Relaxed structures: Tm on InAlP2(001)

The contact is strained to fit the semiconductor's face, in one or more orientations, and the learned potential PET-MAD chose the terminations. DFT then relaxed each cell, with the semiconductor's middle held.

A periodic cell with two interfaces (Al24In24P57Tm42), relaxed in r2SCAN:
147
Lattice="4.0118 8.0236 0 -8.0236 8.0236 0 -2.7994 0.4288 36.5932" pbc="T T T"
P -2.006 4.012 0
P 2.006 4.012 0
P -6.018 8.024 0
P -2.006 8.024 0
P 2.006 8.024 0
P -2.006 12.035 0
In -2.006 2.006 1.552
In -6.018 6.018 1.552
In -2.006 6.018 1.552
In 2.006 6.018 1.552
In -6.018 10.03 1.552
In -2.006 10.03 1.552
P 0 2.006 3.104
P -4.012 6.018 3.104
P 0 6.018 3.104
P -4.012 10.03 3.104
P 0 10.03 3.104
P -4.012 14.041 3.104
Al -4.012 4.012 4.398
Al 0 4.012 4.398
Al -8.024 8.024 4.398
Al -4.012 8.024 4.398
Al 0 8.024 4.398
Al -4.012 12.035 4.398
P -2.005 4.023 5.744
P -6.011 7.985 5.702
P -2.015 7.971 5.699
P 2.007 8 5.736
P -6.021 12.063 5.706
P -2.003 12.08 5.676
In -2.011 10.038 7.13
In -6.133 10.019 7.195
In -1.97 1.993 7.282
In -6.02 6 7.328
In 1.959 5.995 7.348
In -2.014 6.031 7.359
P -4.05 10.093 8.717
P -0.065 9.966 8.821
P -4.003 14.15 8.95
P 0.023 1.991 8.973
P -4.014 5.907 9.028
P -0.035 5.996 9.017
Al -4.63 8.06 9.868
Al -4.646 12.094 9.942
Al -3.352 3.794 10.124
Al 0.583 8.057 10.118
Al -0.644 3.952 10.172
Al -8.747 8.085 10.229
Tm -2.209 10.082 10.746
Tm -6.259 5.921 11.319
Tm -6.305 9.993 11.456
Tm -2.382 6.264 11.698
Tm 1.825 5.863 11.909
P -4.022 8.404 12.116
P -4.037 11.789 12.215
P -4.42 3.871 12.256
P -0.218 7.985 12.348
Tm -2.175 2.133 12.526
P -0.102 3.975 12.493
P -8.072 7.84 12.547
Tm -1.888 9.681 13.831
Tm -5.716 8.127 14.273
Tm -3.741 13.4 14.378
Tm -0.648 5.916 14.5
Tm -6.385 11.363 14.714
Tm -4.227 4.83 14.964
Tm 2.147 8.026 15.28
P -0.586 8.238 15.769
P -7.592 9.169 16.178
Tm -3.124 11.063 16.441
Tm -3.114 7.772 16.602
Tm -0.929 3.415 16.981
Tm -6.445 6.717 17.123
Tm -0.056 10.186 17.479
Tm -5.447 13.152 17.639
Tm -5.741 9.915 17.984
Tm -0.188 6.789 18.055
Tm -3.261 5.285 18.711
Tm -8.945 8.552 18.791
Tm -2.355 12.263 19.189
Tm -2.453 8.971 19.778
P -4.899 11.409 20.141
Tm 0.176 3.931 20.164
Tm -5.694 7.434 20.372
Tm -3.297 2.701 20.932
In 0.517 7.555 21.029
Tm -4.857 13.913 21.084
P -4.656 5.062 21.213
Tm -2.275 6.113 21.795
P -3.738 8.495 22.203
Tm -2.689 11.478 22.207
Tm -5.846 10.179 22.516
P -0.847 3.466 22.724
Tm -8.931 8.662 22.99
Tm -1.245 8.909 23.557
Tm -5.588 6.376 23.654
Tm 0.349 5.927 23.817
In -4.766 13.049 24.048
P -1.135 11.556 24.516
P -6.72 8.603 24.765
P 1.1 8.442 24.91
Tm -2.424 3.144 24.966
In -2.76 6.608 25.028
In -3.519 10.643 25.395
Tm -6.641 11.138 25.717
Tm -8.777 7.211 26.276
In -0.757 5.228 26.716
Tm -4.819 8.331 26.956
Tm -0.695 8.471 27.035
Tm -4.765 4.608 27.065
In -8.852 10.181 27.406
P -6.716 6.459 28.091
P -2.65 10.37 28.143
P -2.837 6.54 28.219
P -6.813 14.574 28.154
P -3.168 2.544 28.284
P -6.43 10.406 28.366
Al -2.836 12.441 29.508
Al -6.739 12.528 29.511
Al -2.799 4.543 29.648
Al -6.789 8.382 29.594
Al 1.19 8.483 29.611
Al -2.796 8.504 29.658
P -0.746 4.44 30.853
P -4.842 4.461 30.888
P -4.805 8.448 30.933
P -0.792 8.446 30.937
P -8.817 8.46 30.872
P -4.781 12.487 30.883
In -4.805 6.446 32.453
In -0.793 6.446 32.453
In -8.817 10.458 32.453
In -4.805 10.458 32.453
In -0.793 10.458 32.453
In -4.805 14.47 32.453
P -2.799 2.435 34.005
P -6.811 6.446 34.005
P -2.799 6.446 34.005
P -6.811 10.458 34.005
P -2.799 10.458 34.005
P -6.811 14.47 34.005
Al -2.799 4.441 35.299
Al -6.811 8.452 35.299
Al -2.799 8.452 35.299
Al 1.212 8.452 35.299
Al -6.811 12.464 35.299
Al -2.799 12.464 35.299

A periodic cell with two interfaces (Al15In16P38Tm26), relaxed in r2SCAN:
95
Lattice="4.0118 4.0118 0 -8.0236 8.0236 0 1.5387 -0.1682 35.7212" pbc="T T T"
P -2.006 4.012 0
P 2.006 4.012 0
P -6.018 8.024 0
P -2.006 8.024 0
In 2.006 2.006 1.552
In -2.006 6.018 1.552
In 2.006 6.018 1.552
In -2.006 10.03 1.552
P 0 2.006 3.104
P -4.012 6.018 3.104
P 0 6.018 3.104
P -4.012 10.03 3.104
Al 0 4.012 4.398
Al 4.012 4.012 4.398
Al -4.012 8.024 4.398
Al 0 8.024 4.398
P -1.984 3.892 5.691
P 1.979 4.065 5.746
P -1.999 7.982 5.667
P -6.017 8.125 5.669
In -2.011 10.073 7.077
In -1.858 5.91 7.156
In 1.809 2.073 7.318
In 1.995 6.011 7.469
P -3.949 5.87 8.582
P -4.01 10.101 8.625
P -0.124 6.083 9.012
P -0.017 2.05 9.104
Al -3.875 7.969 9.505
Al -0.953 8.154 9.85
Al 4.334 3.948 10.016
P -5.496 7.827 11.222
Tm -2.486 5.958 11.327
Tm 1.272 6.031 11.368
Tm -3.12 9.5 11.803
P 3.031 3.832 12.136
Tm 0.975 1.913 12.199
P -0.743 4.073 12.201
P -0.469 8.182 12.184
Tm -4.839 6.984 13.87
Tm -2.513 4.189 14.31
Tm 0.984 4.456 14.399
Tm -1.945 7.875 14.583
Tm -4.101 10.735 14.705
P 1.295 1.665 14.912
Tm -0.843 2.34 16.65
Tm -0.371 5.986 16.991
Tm -6.021 8.089 17.016
Tm -3.683 5.394 17.102
Tm 2.313 3.34 17.613
Tm -2.852 8.891 17.721
P -5.046 9.292 19.258
In 1.429 5.714 19.407
Tm 0.384 1.279 19.854
Tm -4.735 6.729 19.931
Tm -1.339 4.365 20.273
Tm -0.859 7.533 20.334
Tm -4.596 10.215 21.715
P 0.525 2.961 22.002
P -1.839 9.348 22.018
Tm 1.883 5.49 22.494
Tm -3.222 6.691 22.791
In -1.156 4.56 23.423
P -4.743 8.529 23.958
P 3.387 4.005 24.15
Tm -2.547 10.298 24.395
Tm 1.242 2.117 24.496
In 0.193 8.791 25.185
In -0.32 6.035 25.787
Tm -4.418 7.881 26.551
Tm 3.525 3.938 26.814
P 1.579 1.802 27.331
P -2.462 9.993 27.262
P -2.474 5.892 27.364
P 1.619 5.753 27.476
Al -2.481 3.834 28.627
Al -2.288 7.922 28.687
Al 1.33 3.811 28.799
Al -6.438 7.848 28.914
P 3.487 3.835 30.012
P -4.365 7.864 30
P -0.396 7.865 30.04
P -0.587 3.83 30.083
In -0.467 1.838 31.581
In -4.479 5.849 31.581
In -0.467 5.849 31.581
In -4.479 9.861 31.581
P 1.539 1.838 33.133
P -2.473 5.849 33.133
P 1.539 5.849 33.133
P -2.473 9.861 33.133
Al -2.473 3.844 34.427
Al 1.539 3.844 34.427
Al -6.485 7.855 34.427
Al -2.473 7.855 34.427

A periodic cell with two interfaces (Al24In23P55Tm45), relaxed in r2SCAN:
147
Lattice="4.0118 4.0118 0 -12.0354 12.0354 0 1.4274 -4.0896 37.3039" pbc="T T T"
P -2.006 4.012 0
P 2.006 4.012 0
P -6.018 8.024 0
P -2.006 8.024 0
P -10.03 12.035 0
P -6.018 12.035 0
In -2.006 2.006 1.552
In 2.006 2.006 1.552
In -6.018 6.018 1.552
In -2.006 6.018 1.552
In -10.029 10.03 1.552
In -6.018 10.03 1.552
P 0 2.006 3.104
P -4.012 6.018 3.104
P 0 6.018 3.104
P -8.024 10.03 3.104
P -4.012 10.03 3.104
P -8.024 14.041 3.104
Al 0 0 4.398
Al -4.012 4.012 4.398
Al 0 4.012 4.398
Al -8.024 8.024 4.398
Al -4.012 8.024 4.398
Al -8.024 12.035 4.398
P -9.997 12.04 5.586
P -2.021 4.005 5.711
P 1.997 4.144 5.658
P -6.024 7.998 5.736
P -2.006 7.974 5.741
P -6.03 12.015 5.732
In 1.713 2.093 7.04
In -10.093 10.089 7.184
In -6.083 5.959 7.298
In -5.999 10.016 7.312
In -1.779 2.017 7.387
In -2.062 5.977 7.362
P 3.79 2.568 8.647
P -8.038 9.833 8.88
P -4.162 6.087 8.988
P -4.04 9.843 9.028
Al 1.132 0.582 9.063
P -0.135 5.502 9.133
Al -1.177 3.414 9.599
Al -8.443 12.05 9.84
Al -7.578 7.852 10.168
Tm -10.431 9.936 10.493
Tm 2.424 4.151 10.616
Al -4.725 7.993 10.589
P 0.466 2.133 10.689
Al -3.547 3.005 10.97
Tm -2.449 5.858 11.042
Tm -5.922 5.263 11.132
Tm -6.972 10.398 11.883
P -9.004 8.334 12.024
Tm 2.069 0.819 12.505
P 4.001 2.88 12.468
Tm -0.763 3.299 12.712
P 1.196 5.384 12.695
Tm -4.129 7.659 13.486
P -2.392 5.202 13.859
P -5.926 5.406 13.988
Tm -0.42 7.138 13.989
Tm -7.688 7.358 14.06
P -8.277 11.37 14.076
Tm -10.458 9.511 14.187
P 0.679 2.076 14.602
Tm 2.717 4.05 14.609
Tm -6.532 10.124 15.789
Tm 2.289 0.377 16.071
Tm -1.063 3.657 16.076
Tm -3.848 5.822 16.109
Tm -3.269 9.465 16.649
Tm -8.939 8.586 17.337
Tm -1.303 7.459 18.068
Tm 4.156 2.434 18.158
Tm 1.295 5.192 18.358
Tm 0.737 1.775 18.777
Tm -4.876 7.032 18.903
Tm -2.352 4.596 19.047
Tm -8.777 11.303 19.051
Tm -5.535 10.237 19.188
Tm -7.582 8.517 20.871
Tm 2.689 3.605 21.013
Tm -2.69 9.088 20.986
Tm -0.19 6.492 21.159
Tm -6.896 12.704 21.35
Tm -0.757 3.082 21.406
Tm 1.684 0.412 21.843
Tm -3.375 5.613 22.248
P 1.322 3.059 23.296
P -7.036 7.466 23.257
Tm -5.074 9.511 23.317
P -2.614 3.098 23.501
In -1.959 7.892 23.755
P -6.767 11.59 23.997
Tm -8.782 9.593 24.14
Tm -0.722 1.312 24.31
Tm -0.468 5.017 24.304
P 1.331 -0.487 24.399
Tm 3.43 1.511 24.45
In -3.356 4.772 25.619
Tm -6.288 6.544 25.712
P -4.573 8.818 25.871
In 1.472 3.273 26.088
Tm -6.01 11.033 26.551
Tm 0.709 0.01 27.031
In -8.695 9.876 27.383
In 3.544 1.148 27.48
Tm -0.836 3.923 28.021
P -6.381 6.293 28.527
Tm -4.305 8.279 28.489
Tm -4.616 4.069 28.594
P -2.548 6.085 28.616
P 1.352 1.973 28.967
P -2.651 2.133 29.028
P -6.56 9.988 29.02
P 1.402 -1.974 29.105
Al 1.599 4.053 30.237
Al -6.772 7.918 30.244
Al -6.631 11.98 30.311
Al 1.432 0.061 30.393
Al -2.525 4.106 30.765
Al -2.703 6.728 30.943
P -4.757 3.955 31.549
P -4.706 7.964 31.513
P -0.545 -0.067 31.647
P 3.437 -0.063 31.628
P -0.354 3.924 31.615
P -8.666 7.943 31.62
In -0.579 1.928 33.164
In 3.433 1.928 33.164
In -4.59 5.94 33.164
In -0.579 5.94 33.164
In -8.602 9.952 33.164
In -4.59 9.952 33.164
P 1.427 -2.084 34.716
P -2.584 1.928 34.716
P 1.427 1.928 34.716
P -6.596 5.94 34.716
P -2.584 5.94 34.716
P -6.596 9.952 34.716
Al 1.427 -0.078 36.01
Al -2.584 3.934 36.01
Al 1.427 3.934 36.01
Al -6.596 7.946 36.01
Al -2.584 7.946 36.01
Al -6.596 11.958 36.01
